Relaxed crystal structures

PbCu2HgTe2S2 (C2), relaxed in r2SCAN+rVV10:
{"group": "C2", "cell": {"a": 13.261, "b": 5.888, "c": 5.938, "beta": 116.52}, "sites": [["Cu", "4c", 0.2499, 0, 0.3018], ["Hg", "2a", 0, 0.4858, 0], ["Pb", "2b", 0, 0.0447, 0.5], ["Te", "4c", 0.1501, 0.7498, 0.8988], ["S", "4c", 0.1454, 0.2591, 0.3847]]}

PbCu2CdTe2S2 (C2), relaxed in r2SCAN+rVV10:
{"group": "C2", "cell": {"a": 13.172, "b": 5.9, "c": 5.959, "beta": 116.75}, "sites": [["Cu", "4c", 0.25, 0, 0.301], ["Cd", "2a", 0, 0.4753, 0], ["Pb", "2b", 0, 0.0409, 0.5], ["Te", "4c", 0.1493, 0.7484, 0.899], ["S", "4c", 0.144, 0.2596, 0.383]]}
